Relaxed crystal structures

Ti8C4N3 (C2/m), relaxed in r2SCAN:
{"group": "C2/m", "cell": {"a": 8.553, "b": 8.566, "c": 6.044, "beta": 134.91}, "sites": [["Ti", "4g", 0, 0.2473, 0], ["Ti", "4h", 0, 0.2569, 0.5], ["Ti", "4i", 0.2575, 0, 0.4997], ["Ti", "4i", 0.2576, 0, 0.0117], ["C", "2a", 0, 0, 0], ["C", "2d", 0, 0.5, 0.5], ["C", "4e", 0.25, 0.25, 0], ["N", "2b", 0, 0.5, 0], ["N", "4f", 0.25, 0.25, 0.5]]}

Sc2Ti2N3 (C2/m), relaxed in r2SCAN:
{"group": "C2/m", "cell": {"a": 10.532, "b": 3.128, "c": 5.279, "beta": 105.12}, "sites": [["Sc", "4i", 0.3814, 0, 0.143], ["Ti", "4i", 0.1427, 0, 0.3505], ["N", "2a", 0, 0, 0], ["N", "4i", 0.2488, 0, 0.7427]]}
